Relaxed structures from a DFT study of interstitial H at the I1 stacking fault on (0001) in ZnO (P63mc)

They can include metastable forms and reference structures, such as a clean host or a free molecule. Learned potentials proposed many of the starting structures, and made any amorphous part.

A guest at one site (HO108Zn108, charge +1), relaxed in r2SCAN:
217
Lattice="9.7068 -5.6042 0 0 11.2085 0 -1.6178 0.934 23.4646" pbc="T T T"
Zn 1.618 2.803 0.016
O 4.853 -2.802 1.96
O 8.088 -2.802 1.975
O -0.001 0 1.975
O 3.237 0 1.974
O 6.471 0.001 1.96
O 1.618 2.803 2.021
O 4.855 2.802 1.974
O 8.089 2.803 1.96
O 0 5.606 1.975
O 3.236 5.606 1.975
O 6.471 5.605 1.96
O 1.618 8.407 1.96
Zn 4.86 -0.937 2.576
Zn 8.084 -0.931 2.577
Zn -0.019 1.858 2.584
Zn 3.255 1.858 2.583
Zn 6.478 1.865 2.576
Zn 1.618 4.693 2.584
Zn 4.858 4.674 2.577
Zn 8.083 4.667 2.576
Zn 0 7.48 2.576
Zn 3.236 7.48 2.576
Zn 6.464 7.469 2.576
Zn 1.618 10.269 2.577
O 4.86 -0.935 4.56
O 8.086 -0.932 4.563
O -0.006 1.865 4.605
O 3.242 1.865 4.605
O 6.476 1.864 4.56
O 1.618 4.678 4.605
O 4.856 4.672 4.563
O 8.082 4.669 4.56
O 0.002 7.48 4.56
O 3.234 7.479 4.56
O 6.467 7.468 4.56
O 1.618 10.272 4.563
Zn 1.618 2.803 4.998
Zn 4.853 -2.802 5.178
Zn 8.062 -2.79 5.178
Zn 3.24 -0.029 5.177
Zn 6.469 0.002 5.19
Zn 4.881 2.814 5.177
Zn 8.089 2.803 5.178
Zn -0.023 5.623 5.178
Zn 3.259 5.623 5.178
Zn 6.474 5.606 5.19
Zn 1.618 8.404 5.19
Zn -0.004 11.18 5.178
O 4.853 -2.802 7.158
O 8.051 -2.786 7.161
O 3.241 -0.04 7.16
O 6.465 0.004 7.171
O 4.892 2.818 7.16
O 8.089 2.803 7.158
O -0.033 5.63 7.161
O 3.268 5.63 7.161
O 6.477 5.608 7.171
O 1.618 8.4 7.171
O -0.006 11.169 7.161
O 1.618 2.803 7.382
Zn 4.875 -0.958 7.814
Zn 8.076 -0.926 7.817
Zn -0.191 1.758 7.804
Zn 3.428 1.758 7.804
Zn 6.503 1.862 7.813
Zn 8.067 4.647 7.814
Zn 4.866 4.678 7.817
Zn 1.617 4.891 7.804
Zn -0.01 7.504 7.813
Zn 3.245 7.503 7.814
Zn 6.44 7.466 7.813
Zn 1.618 10.26 7.817
H 1.62 2.801 8.358
O 6.475 -3.734 9.783
O 1.618 -0.933 9.784
O 4.85 -0.93 9.783
O 8.089 -0.934 9.784
O 0.018 1.879 9.764
O 3.217 1.879 9.763
O 6.467 1.87 9.783
O 1.618 4.65 9.764
O 4.853 4.671 9.784
O 8.092 4.674 9.783
O 0.001 7.469 9.783
O 3.235 7.468 9.783
Zn 4.853 -2.801 10.43
Zn 8.089 -2.798 10.43
Zn 0.003 0 10.431
Zn 3.232 0 10.431
Zn 6.47 0.001 10.43
Zn 4.852 2.806 10.431
Zn 8.089 2.803 10.43
Zn -0.003 5.603 10.43
Zn 3.238 5.602 10.431
Zn 6.472 5.606 10.43
Zn 1.618 8.406 10.43
Zn 1.617 2.803 10.519
O 4.853 -2.801 12.401
O 8.093 -2.803 12.4
O 0 0.005 12.4
O 3.235 0.005 12.4
O 6.472 0 12.402
O 1.618 2.803 12.447
O 4.849 2.801 12.4
O 8.089 2.803 12.401
O 0.003 5.602 12.4
O 3.232 5.602 12.4
O 6.469 5.604 12.402
O 1.617 8.409 12.402
Zn 3.236 -1.866 13.043
Zn 6.471 -1.869 13.043
Zn 4.856 0.933 13.046
Zn 8.09 0.935 13.043
Zn 6.47 3.736 13.043
Zn 1.617 6.542 13.046
Zn 4.852 6.539 13.043
Zn 8.086 6.537 13.046
Zn -0.001 9.342 13.043
Zn 1.617 0.92 13.065
Zn -0.014 3.744 13.064
Zn 3.248 3.745 13.065
O 8.088 -4.67 15.014
O 3.236 -1.866 15.013
O 6.472 -1.868 15.012
O 1.617 0.933 15.027
O 4.854 0.934 15.015
O 8.09 0.934 15.012
O -0.002 3.738 15.027
O 3.237 3.738 15.028
O 6.47 3.736 15.013
O 1.617 6.539 15.014
O 4.851 6.538 15.013
O -0.001 9.342 15.013
Zn 4.853 -2.801 15.648
Zn 6.473 -0.001 15.65
Zn 8.089 2.802 15.648
Zn 6.469 5.604 15.649
Zn 1.617 8.408 15.649
Zn 8.086 -2.804 15.656
Zn 3.238 -0.001 15.656
Zn 1.617 2.803 15.657
Zn 4.856 2.801 15.656
Zn 0 5.608 15.656
Zn 3.234 5.609 15.656
Zn -0.004 11.208 15.656
O 4.854 -2.801 17.622
O 8.089 -2.801 17.628
O -0.001 0.001 17.628
O 3.235 0.001 17.628
O 6.472 0 17.623
O 1.616 2.803 17.629
O 4.853 2.803 17.628
O 8.089 2.801 17.622
O 0 5.605 17.628
O 3.235 5.606 17.628
O 6.472 5.605 17.623
O 1.617 8.406 17.623
Zn 8.088 -4.669 18.257
Zn 3.235 -1.869 18.251
Zn 6.471 -1.867 18.255
Zn 1.617 0.936 18.256
Zn 4.855 0.934 18.254
Zn 8.089 0.934 18.255
Zn -0.001 3.737 18.259
Zn 3.234 3.737 18.256
Zn 6.472 3.737 18.251
Zn 1.616 6.539 18.257
Zn 4.854 6.54 18.252
Zn 0 9.34 18.252
O 8.089 -4.666 20.234
O 3.235 -1.868 20.228
O 6.474 -1.869 20.233
O 1.617 0.938 20.234
O 4.855 0.934 20.231
O 8.091 0.933 20.233
O -0.001 3.737 20.237
O 3.232 3.736 20.234
O 6.471 3.737 20.228
O 1.615 6.537 20.234
O 4.852 6.538 20.23
O 0 9.342 20.23
Zn 4.854 -2.801 20.849
Zn 3.235 0.001 20.848
Zn 4.853 2.803 20.848
Zn 8.089 2.802 20.849
Zn 6.471 5.605 20.849
Zn 1.617 8.407 20.849
Zn 8.091 -2.8 20.863
Zn 0 0.001 20.852
Zn 6.472 0 20.853
Zn 1.615 2.804 20.863
Zn -0.001 5.602 20.863
Zn 3.235 5.605 20.852
O 4.855 -2.8 22.83
O 8.094 -2.798 22.848
O 0 0.002 22.834
O 3.233 0.002 22.83
O 6.472 0 22.835
O 1.612 2.806 22.848
O 4.851 2.804 22.83
O 8.089 2.8 22.83
O 0 5.599 22.848
O 3.235 5.604 22.834
O 6.473 5.606 22.831
O 1.618 8.405 22.831
Zn 3.236 -1.867 23.441
Zn 1.618 0.933 23.45
Zn 4.852 0.935 23.441
Zn 3.237 3.737 23.45
Zn 6.471 3.737 23.441
Zn 4.854 6.54 23.442
Zn 0 9.34 23.442
Zn 6.47 -1.867 23.451
Zn 8.088 0.936 23.451
Zn 1.619 6.54 23.45
Zn 8.089 6.537 23.45

A guest at one site (HO108Zn108, charge +1), relaxed in r2SCAN:
217
Lattice="9.7068 -5.6042 0 0 11.2085 0 -1.6178 0.934 23.4646" pbc="T T T"
O 4.861 -2.807 1.968
O 8.09 -2.802 1.968
O 3.244 -0.014 1.967
O 6.48 -0.004 1.972
O 1.629 2.796 1.992
O 4.87 2.802 1.967
O 8.097 2.799 1.968
O 0.001 5.604 1.968
O 3.248 5.605 1.965
O 6.48 5.602 1.966
O 1.625 8.4 1.966
O 0.007 11.198 1.965
Zn 4.866 -0.942 2.581
Zn 8.095 -0.937 2.589
Zn -0.009 1.855 2.559
Zn 3.265 1.852 2.551
Zn 6.485 1.862 2.581
Zn 1.625 4.685 2.559
Zn 4.864 4.671 2.579
Zn 8.093 4.664 2.581
Zn 0.007 7.472 2.58
Zn 3.243 7.472 2.581
Zn 6.475 7.467 2.58
Zn 1.623 10.266 2.579
O 4.868 -0.941 4.57
O 8.104 -0.942 4.579
O 3.279 1.844 4.56
O 0.002 1.858 4.558
O 6.485 1.86 4.57
O 1.628 4.674 4.558
O 4.861 4.669 4.568
O 8.094 4.666 4.567
O 0.01 7.471 4.568
O 3.242 7.472 4.567
O 6.478 7.465 4.568
O 1.623 10.269 4.568
Zn 1.662 2.777 4.984
Zn 8.085 -2.814 5.178
Zn 3.246 -0.027 5.17
Zn 6.483 -0.006 5.187
Zn 4.882 2.808 5.17
Zn 8.1 2.8 5.178
Zn 0.009 5.614 5.178
Zn 3.247 5.607 5.177
Zn 6.48 5.6 5.188
Zn 1.627 8.402 5.188
Zn 4.861 8.399 5.178
Zn 0.004 11.198 5.177
H 0.542 3.424 6.81
O 1.355 2.955 7.084
O 4.867 -2.79 7.163
O 8.118 -2.8 7.176
O 3.212 0.006 7.163
O 6.464 0.005 7.173
O 4.837 2.82 7.163
O 8.086 2.785 7.163
O 0.013 5.579 7.176
O 3.278 5.631 7.164
O 6.489 5.612 7.173
O 1.621 8.389 7.173
O -0.002 11.16 7.164
Zn 6.471 -3.728 7.802
Zn 4.857 -0.941 7.803
Zn 8.071 -0.923 7.825
Zn 6.479 1.869 7.803
Zn 8.074 4.635 7.81
Zn 4.88 4.69 7.817
Zn -0.007 7.469 7.802
Zn 3.259 7.504 7.81
Zn 1.614 10.242 7.818
Zn -0.135 1.706 7.922
Zn 3.401 1.773 7.869
Zn 1.691 4.869 7.922
O 6.469 -3.726 9.775
O 4.837 -0.918 9.774
O 8.081 -0.929 9.792
O -0.012 1.855 9.835
O 3.208 1.885 9.772
O 6.45 1.876 9.774
O 1.623 4.689 9.835
O 4.85 4.678 9.786
O 8.085 4.669 9.782
O -0.009 7.47 9.775
O 3.235 7.478 9.782
O 1.61 10.274 9.786
Zn 4.852 -2.789 10.425
Zn 3.22 -0.004 10.442
Zn 6.457 0.009 10.428
Zn 4.849 2.819 10.442
Zn 8.077 2.798 10.425
Zn 6.474 5.615 10.427
Zn 1.61 8.4 10.427
Zn 8.067 -2.788 10.454
Zn 1.598 2.814 10.45
Zn -0.022 5.618 10.454
Zn 3.26 5.627 10.467
Zn -0.007 11.177 10.467
O 4.85 -2.794 12.397
O 8.083 -2.798 12.418
O 3.228 0.007 12.403
O 6.463 0.005 12.399
O 1.614 2.805 12.413
O 4.844 2.806 12.403
O 8.081 2.802 12.397
O -0.006 5.608 12.418
O 3.237 5.612 12.426
O 6.468 5.61 12.399
O 1.612 8.407 12.399
O -0.005 11.204 12.426
Zn 4.849 0.937 13.049
Zn 6.467 3.742 13.044
Zn 3.229 9.342 13.044
Zn 6.463 -1.86 13.051
Zn 1.612 0.937 13.058
Zn 8.078 0.938 13.051
Zn -0.005 3.74 13.059
Zn 3.23 3.741 13.058
Zn 1.613 6.543 13.055
Zn 8.083 6.541 13.055
Zn 4.859 6.55 13.054
Zn -0.007 9.33 13.054
O 8.086 -4.668 15.022
O 3.233 -1.866 15.012
O 6.468 -1.865 15.018
O 1.615 0.936 15.023
O 4.851 0.936 15.016
O 8.085 0.936 15.018
O -0.002 3.738 15.024
O 3.233 3.738 15.023
O 6.468 3.738 15.012
O 1.615 6.541 15.021
O 4.853 6.542 15.02
O -0.003 9.339 15.02
Zn 4.85 -2.798 15.654
Zn 8.085 -2.8 15.656
Zn 3.234 0.001 15.654
Zn 6.468 0.002 15.656
Zn 1.615 2.804 15.661
Zn 4.852 2.804 15.654
Zn 8.084 2.803 15.654
Zn -0.004 5.607 15.656
Zn 3.234 5.608 15.655
Zn 6.469 5.604 15.655
Zn 1.617 8.409 15.655
Zn -0.003 11.208 15.654
O 4.854 -2.8 17.625
O 8.089 -2.801 17.628
O 0 0 17.627
O 3.236 0 17.625
O 6.471 0 17.627
O 1.617 2.803 17.631
O 4.853 2.803 17.625
O 8.088 2.802 17.625
O 0 5.604 17.628
O 3.236 5.605 17.627
O 6.472 5.604 17.626
O 1.619 8.407 17.626
Zn 8.089 -4.669 18.256
Zn 3.236 -1.867 18.255
Zn 6.472 -1.868 18.257
Zn 1.618 0.934 18.256
Zn 4.853 0.935 18.254
Zn 8.089 0.934 18.257
Zn -0.001 3.737 18.259
Zn 3.236 3.737 18.256
Zn 6.471 3.736 18.255
Zn 1.618 6.538 18.256
Zn 4.854 6.539 18.253
Zn 0 9.34 18.253
O 8.092 -4.67 20.232
O 3.238 -1.869 20.23
O 6.475 -1.87 20.233
O 1.621 0.934 20.233
O 4.856 0.933 20.229
O 8.093 0.932 20.233
O 0.003 3.735 20.236
O 3.238 3.734 20.233
O 6.474 3.735 20.23
O 1.619 6.536 20.232
O 4.856 6.538 20.229
O 0.002 9.339 20.229
Zn 0.003 -0.002 20.85
Zn 3.239 5.604 20.85
Zn 4.856 -2.804 20.851
Zn 8.092 -2.803 20.858
Zn 3.239 -0.001 20.852
Zn 6.473 -0.001 20.851
Zn 1.62 2.801 20.858
Zn 4.857 2.8 20.852
Zn 8.092 2.801 20.851
Zn 0.003 5.602 20.858
Zn 6.473 5.603 20.85
Zn 1.62 8.406 20.85
O 4.858 -2.805 22.832
O 8.096 -2.803 22.842
O 0.005 -0.004 22.831
O 3.243 -0.003 22.833
O 6.475 -0.002 22.832
O 1.623 2.8 22.842
O 4.86 2.798 22.833
O 8.094 2.8 22.832
O 0.005 5.6 22.842
O 3.242 5.603 22.831
O 6.476 5.601 22.83
O 1.623 8.405 22.83
Zn 3.241 -1.871 23.448
Zn 6.473 -1.868 23.446
Zn 1.624 0.926 23.444
Zn 3.246 3.736 23.444
Zn 6.477 3.734 23.448
Zn -1.616 6.538 23.446
Zn 1.626 6.538 23.444
Zn 4.86 6.536 23.447
Zn 0.005 9.337 23.447
Zn -1.613 12.136 23.444
Zn 4.859 0.931 23.451
Zn 0.006 3.733 23.46

A guest at one site (HO108Zn108, charge +1), relaxed in r2SCAN:
217
Lattice="9.7068 -5.6042 0 0 11.2085 0 -1.6178 0.934 23.4646" pbc="T T T"
Zn 8.093 -2.799 0.008
Zn 0.001 0.009 0.007
Zn 3.236 0.008 0.006
Zn 1.618 2.807 0.018
Zn 4.851 2.805 0.006
Zn 0.004 5.607 0.008
Zn 3.233 5.607 0.007
O 4.854 -2.797 1.971
O 8.095 -2.802 1.991
O -0.001 0.013 1.99
O 3.237 0.013 1.989
O 6.472 0.005 1.968
O 1.618 2.807 2.002
O 4.847 2.802 1.989
O 8.089 2.807 1.971
O 0.008 5.606 1.99
O 3.228 5.606 1.99
O 6.471 5.609 1.969
O 1.618 8.412 1.969
Zn 6.467 -3.734 2.587
Zn 1.618 -0.933 2.584
Zn 4.858 -0.931 2.586
Zn 8.086 -0.927 2.584
Zn 0.003 1.875 2.624
Zn 3.233 1.875 2.623
Zn 6.475 1.87 2.586
Zn 1.618 4.672 2.624
Zn 4.857 4.677 2.584
Zn 8.085 4.673 2.586
Zn 0.001 7.482 2.587
Zn 3.235 7.482 2.586
O 4.861 -0.932 4.568
O 8.081 -0.924 4.567
O 0.008 1.878 4.624
O 3.228 1.878 4.623
O 6.478 1.869 4.568
O 1.618 4.666 4.624
O 4.862 4.68 4.566
O 8.082 4.672 4.568
O 0.001 7.485 4.569
O 3.236 7.485 4.568
O 6.465 7.473 4.569
O 1.618 10.27 4.566
Zn 4.854 -2.797 5.191
Zn 8.068 -2.786 5.169
Zn 3.238 -0.019 5.169
Zn 6.467 0.008 5.196
Zn 1.618 2.807 5.249
Zn 4.875 2.818 5.169
Zn 8.089 2.807 5.191
Zn -0.02 5.623 5.169
Zn 3.256 5.623 5.169
Zn 6.476 5.612 5.196
Zn 1.618 8.406 5.196
Zn -0.001 11.19 5.169
O 4.854 -2.797 7.173
O 8.052 -2.778 7.157
O 3.238 -0.036 7.157
O 6.461 0.011 7.179
O 4.891 2.826 7.157
O 8.089 2.807 7.173
O -0.035 5.632 7.157
O 3.271 5.632 7.157
O 6.481 5.615 7.179
O 1.618 8.4 7.179
O -0.002 11.172 7.157
O 1.618 2.807 7.317
Zn -0.108 1.81 7.698
Zn 3.344 1.811 7.698
Zn 1.618 4.801 7.698
Zn 4.865 -0.943 7.81
Zn 8.075 -0.92 7.804
Zn 6.489 1.871 7.81
Zn 4.868 4.684 7.804
Zn 8.078 4.661 7.81
Zn -0.007 7.494 7.81
Zn 3.243 7.494 7.81
Zn 6.453 7.475 7.81
Zn 1.618 10.263 7.804
Zn 1.618 2.807 9.574
O -0.032 1.855 9.731
O 3.268 1.855 9.731
O 1.618 4.713 9.731
O 6.472 -3.732 9.788
O 1.618 -0.925 9.782
O 4.854 -0.928 9.788
O 8.092 -0.931 9.782
O 6.471 1.872 9.788
O 4.851 4.673 9.782
O 8.089 4.676 9.788
O 0.001 7.478 9.788
O 3.235 7.478 9.788
Zn 4.854 -2.797 10.417
Zn 8.082 -2.792 10.416
Zn 3.235 -0.004 10.417
Zn 6.472 0.005 10.42
Zn 4.861 2.812 10.417
Zn 8.089 2.807 10.417
Zn -0.008 5.613 10.416
Zn 3.244 5.613 10.417
Zn 6.471 5.609 10.42
Zn 1.618 8.412 10.42
Zn 0.001 11.205 10.417
H 1.62 2.805 11.659
O 4.854 -2.797 12.397
O 8.09 -2.802 12.397
O -0.003 0.008 12.397
O 3.239 0.008 12.397
O 6.475 0.003 12.401
O 4.853 2.803 12.397
O 8.089 2.807 12.397
O 0.004 5.61 12.397
O 3.232 5.61 12.397
O 6.468 5.607 12.401
O 1.618 8.416 12.401
O 1.619 2.806 12.624
Zn 3.241 -1.872 13.041
Zn 6.462 -1.864 13.04
Zn 4.862 0.934 13.047
Zn 8.085 0.948 13.04
Zn 6.482 3.74 13.041
Zn 8.081 6.538 13.047
Zn 1.618 6.552 13.047
Zn 4.858 6.552 13.04
Zn -0.005 9.337 13.04
Zn 1.618 0.812 13.119
Zn -0.109 3.804 13.117
Zn 3.346 3.804 13.119
O 8.088 -4.666 15.016
O 3.237 -1.86 15.012
O 6.474 -1.866 15.011
O 4.854 0.938 15.016
O 8.093 0.938 15.011
O 6.469 3.738 15.011
O 1.618 6.544 15.016
O 4.85 6.542 15.011
O -0.001 9.348 15.011
O 1.618 0.932 15.057
O -0.005 3.744 15.055
O 3.241 3.744 15.056
Zn 4.854 -2.797 15.654
Zn 8.076 -2.806 15.677
Zn 3.25 -0.002 15.678
Zn 6.476 0.002 15.654
Zn 1.618 2.807 15.682
Zn 4.867 2.798 15.678
Zn 8.089 2.807 15.654
Zn 0.001 5.625 15.677
Zn 3.235 5.625 15.678
Zn 6.467 5.607 15.654
Zn 1.618 8.416 15.654
Zn -0.015 11.206 15.678
O 4.854 -2.797 17.624
O 8.087 -2.799 17.64
O -0.003 0.003 17.641
O 3.239 0.004 17.642
O 6.472 0.004 17.624
O 1.618 2.807 17.644
O 4.856 2.805 17.642
O 8.09 2.807 17.624
O 0 5.612 17.64
O 3.236 5.612 17.641
O 6.471 5.609 17.625
O 1.618 8.412 17.625
Zn 8.085 -4.667 18.273
Zn 3.236 -1.868 18.267
Zn 6.468 -1.861 18.267
Zn 1.618 0.937 18.272
Zn 4.859 0.936 18.274
Zn 8.086 0.94 18.267
Zn -0.002 3.743 18.273
Zn 3.237 3.742 18.272
Zn 6.476 3.743 18.267
Zn 1.617 6.547 18.273
Zn 4.857 6.545 18.268
Zn 0 9.341 18.268
O 8.089 -4.664 20.243
O 3.236 -1.865 20.238
O 6.472 -1.863 20.239
O 1.617 0.94 20.243
O 4.856 0.937 20.244
O 8.089 0.938 20.239
O -0.001 3.741 20.243
O 3.234 3.741 20.243
O 6.473 3.742 20.238
O 1.617 6.543 20.243
O 4.853 6.543 20.24
O 0 9.345 20.24
Zn 4.855 -2.796 20.867
Zn 8.089 -2.796 20.873
Zn 0 0.006 20.87
Zn 3.235 0.004 20.866
Zn 6.475 0.003 20.873
Zn 1.616 2.808 20.873
Zn 4.853 2.808 20.866
Zn 8.089 2.805 20.867
Zn -0.001 5.608 20.873
Zn 3.235 5.609 20.87
Zn 6.472 5.609 20.868
Zn 1.618 8.411 20.868
O 4.858 -2.794 22.842
O 8.092 -2.795 22.849
O 0 0.008 22.847
O 3.232 0.006 22.842
O 6.475 0.003 22.849
O 1.614 2.809 22.849
O 4.851 2.81 22.842
O 8.089 2.802 22.842
O 0 5.605 22.849
O 3.233 5.608 22.847
O 6.475 5.611 22.843
O 1.619 8.407 22.843
Zn 3.236 -1.863 23.457
Zn 4.853 0.939 23.454
Zn 6.472 3.741 23.457
Zn 4.854 6.544 23.456
Zn 0 9.345 23.456

A guest at one site (HO108Zn108, charge +1), relaxed in r2SCAN:
217
Lattice="9.7068 -5.6042 0 0 11.2085 0 -1.6178 0.934 23.4646" pbc="T T T"
Zn 4.856 -2.797 0.007
Zn 8.091 -2.798 0.011
Zn 0 0.006 0.009
Zn 3.236 0.005 0.01
Zn 6.472 0.006 0.005
Zn 1.619 2.808 0.013
Zn 4.854 2.807 0.01
Zn 8.089 2.807 0.009
Zn 0.003 5.608 0.01
Zn 3.236 5.606 0.01
Zn 6.471 5.608 0.007
Zn 1.618 8.411 0.007
O 4.856 -2.793 1.983
O 8.091 -2.795 1.986
O 0 0.011 1.985
O 3.236 0.011 1.986
O 6.472 0.009 1.981
O 1.618 2.811 1.988
O 4.853 2.809 1.985
O 8.088 2.811 1.983
O 0.002 5.612 1.986
O 3.235 5.612 1.986
O 6.472 5.613 1.982
O 1.618 8.416 1.982
Zn 6.472 -3.728 2.606
Zn 1.618 -0.925 2.605
Zn 4.855 -0.925 2.604
Zn 8.088 -0.925 2.602
Zn 0.002 1.877 2.612
Zn 3.236 1.877 2.612
Zn 6.472 1.876 2.606
Zn 1.619 4.678 2.613
Zn 4.855 4.678 2.603
Zn 8.089 4.679 2.605
Zn 0 7.483 2.603
Zn 3.237 7.483 2.602
O 6.472 -3.724 4.586
O 1.619 -0.921 4.585
O 4.854 -0.921 4.584
O 8.087 -0.922 4.581
O 0.003 1.882 4.594
O 3.235 1.882 4.594
O 6.472 1.88 4.586
O 1.619 4.683 4.595
O 4.857 4.682 4.582
O 8.09 4.683 4.585
O 0 7.489 4.582
O 3.237 7.489 4.581
Zn 4.855 -2.788 5.202
Zn 8.087 -2.788 5.2
Zn 0.001 0.009 5.201
Zn 3.237 0.009 5.2
Zn 6.471 0.012 5.202
Zn 1.619 2.815 5.213
Zn 4.857 2.816 5.2
Zn 8.089 2.816 5.202
Zn -0.007 5.622 5.191
Zn 3.244 5.622 5.191
Zn 6.473 5.616 5.203
Zn 1.619 8.419 5.2
O 4.858 -2.784 7.186
O 8.088 -2.783 7.185
O 0.001 0.011 7.187
O 3.236 0.011 7.186
O 6.471 0.014 7.185
O 1.619 2.824 7.209
O 4.856 2.821 7.185
O 8.086 2.82 7.186
O -0.014 5.63 7.175
O 3.251 5.63 7.175
O 6.473 5.618 7.186
O 1.619 8.422 7.184
Zn 6.472 -3.724 7.796
Zn 1.619 -0.922 7.8
Zn 4.857 -0.919 7.8
Zn 8.087 -0.917 7.803
Zn -0.012 1.876 7.782
Zn 3.249 1.876 7.783
Zn 6.471 1.88 7.796
Zn 1.619 4.721 7.752
Zn 4.856 4.687 7.803
Zn 8.087 4.685 7.801
Zn -0.002 7.495 7.796
Zn 3.239 7.495 7.796
O 1.619 4.75 9.743
O 6.481 -3.729 9.781
O 1.619 -0.915 9.79
O 4.853 -0.915 9.788
O 8.092 -0.922 9.792
O 0.002 1.88 9.785
O 3.236 1.88 9.785
O 6.463 1.875 9.781
O 4.852 4.683 9.792
O 8.091 4.689 9.788
O -0.002 7.506 9.783
O 3.239 7.506 9.783
Zn 1.619 2.876 10.196
Zn 4.868 -2.787 10.384
Zn 8.087 -2.789 10.403
Zn 0.003 0.012 10.393
Zn 3.235 0.012 10.393
Zn 6.472 0.012 10.408
Zn 4.857 2.815 10.403
Zn 8.076 2.817 10.384
Zn -0.009 5.643 10.394
Zn 3.246 5.642 10.395
Zn 6.472 5.616 10.408
Zn 1.619 8.424 10.402
O 1.619 3.053 12.273
O 4.899 -2.826 12.375
O 8.101 -2.814 12.396
O 3.254 -0.046 12.4
O 6.456 -0.01 12.398
O 4.843 2.79 12.396
O 8.045 2.778 12.375
O -0.007 5.647 12.386
O 3.244 5.647 12.386
O 6.488 5.594 12.398
O 1.619 8.427 12.402
O -0.016 11.163 12.4
H 1.619 2.11 12.471
Zn 6.482 -1.871 13.035
Zn 4.857 0.932 13.048
Zn 8.059 0.928 13.033
Zn 6.462 3.733 13.035
Zn 4.885 6.533 13.033
Zn 8.087 6.536 13.048
Zn 1.619 6.551 13.032
Zn -0.065 9.241 13.025
Zn 3.302 9.241 13.025
Zn -0.1 3.827 13.056
Zn 3.337 3.827 13.056
Zn 1.619 0.24 13.304
O 3.235 -1.863 14.997
O 6.474 -1.872 15.007
O 4.855 0.931 15.017
O 8.094 0.93 15.005
O 0.004 3.728 15.002
O 3.233 3.728 15.002
O 6.47 3.732 15.007
O 1.618 6.538 15.004
O 4.85 6.535 15.005
O 8.089 6.535 15.017
O 0.002 9.345 14.997
O 1.618 0.884 15.078
Zn 1.618 2.795 15.641
Zn 8.086 -2.805 15.661
Zn 3.293 -0.023 15.724
Zn 6.481 -0.005 15.654
Zn 4.858 2.799 15.661
Zn 8.085 2.795 15.655
Zn 0.005 5.606 15.656
Zn 3.232 5.606 15.656
Zn 6.463 5.599 15.654
Zn 1.618 8.403 15.653
Zn 4.859 8.399 15.655
Zn -0.056 11.186 15.724
O 8.09 -2.805 17.624
O 6.473 -0.002 17.621
O 1.619 2.792 17.606
O 4.854 2.799 17.624
O 8.092 2.799 17.62
O 0.003 5.599 17.619
O 3.235 5.599 17.619
O 6.471 5.602 17.621
O 1.619 8.405 17.618
O 4.853 8.403 17.62
O 3.244 -0.007 17.665
O -0.007 11.201 17.665
Zn 6.471 -1.869 18.265
Zn 1.619 0.935 18.278
Zn 4.869 0.938 18.283
Zn 8.092 0.929 18.264
Zn 0.005 3.731 18.262
Zn 3.232 3.731 18.262
Zn 6.474 3.735 18.265
Zn 1.619 6.535 18.264
Zn 4.852 6.534 18.264
Zn 8.075 6.542 18.283
Zn 0.001 9.324 18.283
Zn 3.236 9.323 18.283
O 8.087 -4.668 20.246
O 6.472 -1.867 20.232
O 1.618 0.936 20.243
O 4.858 0.936 20.246
O 8.091 0.934 20.231
O 0.003 3.736 20.229
O 3.234 3.736 20.229
O 6.472 3.737 20.232
O 1.618 6.539 20.231
O 4.853 6.538 20.231
O 0.001 9.337 20.246
O 3.236 9.337 20.245
Zn 4.858 -2.804 20.874
Zn 8.091 -2.797 20.874
Zn -0.001 0 20.874
Zn 3.237 0 20.874
Zn 6.476 -0.001 20.875
Zn 1.618 2.805 20.876
Zn 4.853 2.807 20.872
Zn 8.086 2.8 20.874
Zn 0.001 5.604 20.869
Zn 3.235 5.604 20.869
Zn 6.469 5.603 20.874
Zn 1.619 8.402 20.88
O 4.856 -2.798 22.844
O 8.091 -2.796 22.844
O 0 0.005 22.846
O 3.236 0.005 22.845
O 6.474 0.004 22.846
O 1.618 2.808 22.845
O 4.853 2.809 22.843
O 8.088 2.805 22.845
O 0.001 5.608 22.841
O 3.236 5.608 22.84
O 6.472 5.609 22.844
O 1.619 8.409 22.849
